Relaxed structures from a DFT study of MoH2 adsorbed on Mo(111)

They can include metastable forms and reference structures, such as a clean host or a free molecule. Learned potentials proposed many of the starting structures, and made any amorphous part.

A slab (H2Mo85), relaxed in rev-vdW-DF2 with the first 42 atoms held:
87
Lattice="11.7814 0 0 -5.8907 10.203 0 0 0 25" pbc="T T F"
Mo 9.257 0.486 6
Mo 1.683 1.943 6
Mo 5.891 3.401 6
Mo -1.683 4.859 6
Mo 2.525 6.316 6
Mo 6.732 7.774 6
Mo -0.841 9.231 6
Mo 6.732 0.972 6.909
Mo -0.841 2.429 6.909
Mo 3.366 3.887 6.909
Mo 7.574 5.344 6.909
Mo 0 6.802 6.909
Mo 4.208 8.26 6.909
Mo -3.366 9.717 6.909
Mo 0 0 7.818
Mo 4.208 1.458 7.818
Mo 8.415 2.915 7.818
Mo 0.842 4.373 7.818
Mo 5.049 5.83 7.818
Mo -2.525 7.288 7.818
Mo 1.683 8.745 7.818
Mo 9.257 0.486 8.727
Mo 1.683 1.943 8.727
Mo 5.891 3.401 8.727
Mo -1.683 4.859 8.727
Mo 2.525 6.316 8.727
Mo 6.732 7.774 8.727
Mo -0.841 9.231 8.727
Mo 6.732 0.972 9.636
Mo -0.841 2.429 9.636
Mo 3.366 3.887 9.636
Mo 7.574 5.344 9.636
Mo 0 6.802 9.636
Mo 4.208 8.26 9.636
Mo -3.366 9.717 9.636
Mo 0 0 10.545
Mo 4.208 1.458 10.545
Mo 8.415 2.915 10.545
Mo 0.842 4.373 10.545
Mo 5.049 5.83 10.545
Mo -2.525 7.288 10.545
Mo 1.683 8.745 10.545
Mo -0.844 9.231 11.441
Mo 9.256 0.483 11.462
Mo 1.686 1.944 11.469
Mo 5.894 3.4 11.466
Mo -1.684 4.863 11.468
Mo 2.522 6.319 11.472
Mo 6.735 7.776 11.471
Mo 6.732 0.971 12.395
Mo -0.842 2.428 12.393
Mo 3.369 3.888 12.395
Mo 7.57 5.339 12.4
Mo 0.006 6.786 12.396
Mo 4.214 8.256 12.396
Mo -3.38 9.714 12.392
Mo 0.002 0.005 13.292
Mo 4.21 1.454 13.304
Mo 8.409 2.899 13.29
Mo 0.83 4.376 13.294
Mo 5.048 5.832 13.289
Mo -2.522 7.293 13.306
Mo 1.678 8.747 13.304
Mo -0.85 9.218 14.199
Mo 9.255 0.472 14.269
Mo 1.684 1.962 14.27
Mo 5.889 3.405 14.286
Mo -1.707 4.861 14.285
Mo 2.535 6.313 14.278
Mo 6.724 7.769 14.291
Mo -0.846 2.431 15.014
Mo 3.361 3.898 15.02
Mo 7.561 5.329 15.028
Mo 4.215 8.262 15.023
Mo 6.744 0.976 15.068
Mo 0.03 6.734 15.085
Mo -3.443 9.748 15.084
Mo 5.044 5.824 15.743
Mo 11.745 0.024 15.773
Mo 4.193 1.472 15.807
Mo 8.412 2.89 15.759
Mo 0.829 4.341 15.773
Mo -2.55 7.27 15.798
Mo 1.703 8.74 15.812
Mo -0.893 9.166 16.599
H 3.404 0.039 16.9
H 0.411 7.769 16.922

A slab (H2Mo85), relaxed in rev-vdW-DF2 with the first 42 atoms held:
87
Lattice="11.7814 0 0 -5.8907 10.203 0 0 0 25" pbc="T T F"
Mo 9.257 0.486 6
Mo 1.683 1.943 6
Mo 5.891 3.401 6
Mo -1.683 4.859 6
Mo 2.525 6.316 6
Mo 6.732 7.774 6
Mo -0.841 9.231 6
Mo 6.732 0.972 6.909
Mo -0.841 2.429 6.909
Mo 3.366 3.887 6.909
Mo 7.574 5.344 6.909
Mo 0 6.802 6.909
Mo 4.208 8.26 6.909
Mo -3.366 9.717 6.909
Mo 0 0 7.818
Mo 4.208 1.458 7.818
Mo 8.415 2.915 7.818
Mo 0.842 4.373 7.818
Mo 5.049 5.83 7.818
Mo -2.525 7.288 7.818
Mo 1.683 8.745 7.818
Mo 9.257 0.486 8.727
Mo 1.683 1.943 8.727
Mo 5.891 3.401 8.727
Mo -1.683 4.859 8.727
Mo 2.525 6.316 8.727
Mo 6.732 7.774 8.727
Mo -0.841 9.231 8.727
Mo 6.732 0.972 9.636
Mo -0.841 2.429 9.636
Mo 3.366 3.887 9.636
Mo 7.574 5.344 9.636
Mo 0 6.802 9.636
Mo 4.208 8.26 9.636
Mo -3.366 9.717 9.636
Mo 0 0 10.545
Mo 4.208 1.458 10.545
Mo 8.415 2.915 10.545
Mo 0.842 4.373 10.545
Mo 5.049 5.83 10.545
Mo -2.525 7.288 10.545
Mo 1.683 8.745 10.545
Mo 6.729 7.771 11.437
Mo 9.255 0.487 11.461
Mo 1.687 1.945 11.466
Mo 5.889 3.406 11.467
Mo -1.684 4.856 11.468
Mo 2.527 6.319 11.469
Mo -0.843 9.229 11.461
Mo 6.729 0.969 12.397
Mo -0.842 2.426 12.395
Mo 3.362 3.882 12.406
Mo 7.58 5.335 12.392
Mo 0.001 6.795 12.396
Mo 4.201 8.259 12.388
Mo -3.368 9.713 12.389
Mo 4.2 1.444 13.293
Mo 8.405 2.911 13.292
Mo 0.834 4.374 13.292
Mo 5.054 5.838 13.313
Mo -2.53 7.283 13.278
Mo 1.682 8.749 13.292
Mo 5.887 10.2 13.275
Mo 6.734 7.776 14.197
Mo 9.271 0.497 14.267
Mo 1.667 1.943 14.271
Mo 5.865 3.393 14.276
Mo -1.678 4.862 14.278
Mo 2.506 6.307 14.276
Mo -0.847 9.201 14.259
Mo 6.721 0.962 15.012
Mo -0.851 2.425 15.023
Mo 3.346 3.868 15.023
Mo -0.007 6.798 15.028
Mo 4.162 8.272 15.049
Mo 7.583 5.298 15.052
Mo -3.353 9.725 15.057
Mo 0.832 4.366 15.744
Mo 4.203 1.435 15.758
Mo 8.394 2.899 15.758
Mo 5.067 5.864 15.799
Mo 1.671 8.76 15.758
Mo -2.535 7.274 15.866
Mo 5.867 10.188 15.864
Mo 6.763 7.809 16.624
H -3.428 7.382 17.55
H 6.126 9.329 17.548

A slab (H2Mo85), relaxed in rev-vdW-DF2 with the first 42 atoms held:
87
Lattice="11.7814 0 0 -5.8907 10.203 0 0 0 25" pbc="T T F"
Mo 9.257 0.486 6
Mo 1.683 1.943 6
Mo 5.891 3.401 6
Mo -1.683 4.859 6
Mo 2.525 6.316 6
Mo 6.732 7.774 6
Mo -0.841 9.231 6
Mo 6.732 0.972 6.909
Mo -0.841 2.429 6.909
Mo 3.366 3.887 6.909
Mo 7.574 5.344 6.909
Mo 0 6.802 6.909
Mo 4.208 8.26 6.909
Mo -3.366 9.717 6.909
Mo 0 0 7.818
Mo 4.208 1.458 7.818
Mo 8.415 2.915 7.818
Mo 0.842 4.373 7.818
Mo 5.049 5.83 7.818
Mo -2.525 7.288 7.818
Mo 1.683 8.745 7.818
Mo 9.257 0.486 8.727
Mo 1.683 1.943 8.727
Mo 5.891 3.401 8.727
Mo -1.683 4.859 8.727
Mo 2.525 6.316 8.727
Mo 6.732 7.774 8.727
Mo -0.841 9.231 8.727
Mo 6.732 0.972 9.636
Mo -0.841 2.429 9.636
Mo 3.366 3.887 9.636
Mo 7.574 5.344 9.636
Mo 0 6.802 9.636
Mo 4.208 8.26 9.636
Mo -3.366 9.717 9.636
Mo 0 0 10.545
Mo 4.208 1.458 10.545
Mo 8.415 2.915 10.545
Mo 0.842 4.373 10.545
Mo 5.049 5.83 10.545
Mo -2.525 7.288 10.545
Mo 1.683 8.745 10.545
Mo 1.677 1.946 11.44
Mo 9.258 0.489 11.471
Mo 5.891 3.401 11.46
Mo -1.68 4.858 11.469
Mo 2.527 6.314 11.468
Mo 6.731 7.779 11.466
Mo -0.841 9.231 11.468
Mo 6.738 0.967 12.393
Mo -0.855 2.425 12.385
Mo 3.369 3.885 12.393
Mo 7.573 5.342 12.394
Mo 0.002 6.799 12.398
Mo 4.204 8.256 12.402
Mo -3.356 9.707 12.393
Mo 0.002 0.01 13.308
Mo 4.209 1.458 13.281
Mo 8.415 2.918 13.293
Mo 0.842 4.362 13.309
Mo 5.043 5.818 13.29
Mo -2.535 7.291 13.292
Mo 1.681 8.745 13.29
Mo 1.69 1.932 14.201
Mo 9.245 0.476 14.288
Mo 5.887 3.38 14.265
Mo -1.685 4.878 14.27
Mo 2.518 6.321 14.284
Mo 6.708 7.779 14.28
Mo -0.833 9.234 14.281
Mo 6.734 0.971 15.026
Mo 7.563 5.345 15.013
Mo -0.009 6.809 15.024
Mo 4.195 8.246 15.028
Mo -0.917 2.451 15.077
Mo 3.381 3.896 15.062
Mo -3.354 9.677 15.055
Mo 1.674 8.736 15.743
Mo 4.241 1.447 15.841
Mo 8.375 2.94 15.772
Mo 0.83 4.35 15.808
Mo 5.049 5.811 15.759
Mo -2.544 7.276 15.76
Mo -5.881 10.2 15.801
Mo 1.698 1.91 16.626
H -0.023 2.863 16.837
H 3.252 1.326 17.476
